Relaxed structures from a DFT study of a free-standing 0.64 nm diameter [100] nanowire of Rh (Fm-3m); 9 atoms per repeat

They can include metastable forms, forms that only their symmetry keeps from distorting, and reference structures, such as a clean host or a free molecule. Many lattices were held, and may come from another functional.

A wire (9 Rh atoms), relaxed in PBEsol:
9
Lattice="3.8045 0 0 0 16.4 0 0 -8.2 14.2028" pbc="T F F"
Rh 0 4.1 4.602
Rh 1.902 2.792 5.793
Rh 1.902 5.408 5.793
Rh 0 1.601 7.101
Rh 0 4.1 7.101
Rh 0 6.599 7.101
Rh 1.902 2.792 8.41
Rh 1.902 5.408 8.41
Rh 0 4.1 9.6

A wire (9 Rh atoms), relaxed in r2SCAN:
9
Lattice="3.8045 0 0 0 16.4 0 0 -8.2 14.2028" pbc="T F F"
Rh 0 4.1 4.579
Rh 1.902 2.779 5.781
Rh 1.902 5.421 5.781
Rh 0 1.578 7.101
Rh 0 4.1 7.101
Rh 0 6.622 7.101
Rh 1.902 2.779 8.422
Rh 1.902 5.421 8.422
Rh 0 4.1 9.623

A wire (9 Rh atoms, net moment 10.1 μB), relaxed in r2SCAN:
9
Lattice="3.8045 0 0 0 16.4 0 0 -8.2 14.2028" pbc="T F F"
Rh 0 4.1 4.53
Rh 1.902 2.78 5.781
Rh 1.902 5.42 5.781
Rh 0 1.528 7.101
Rh 0 4.1 7.101
Rh 0 6.672 7.101
Rh 1.902 2.78 8.422
Rh 1.902 5.42 8.422
Rh 0 4.1 9.673
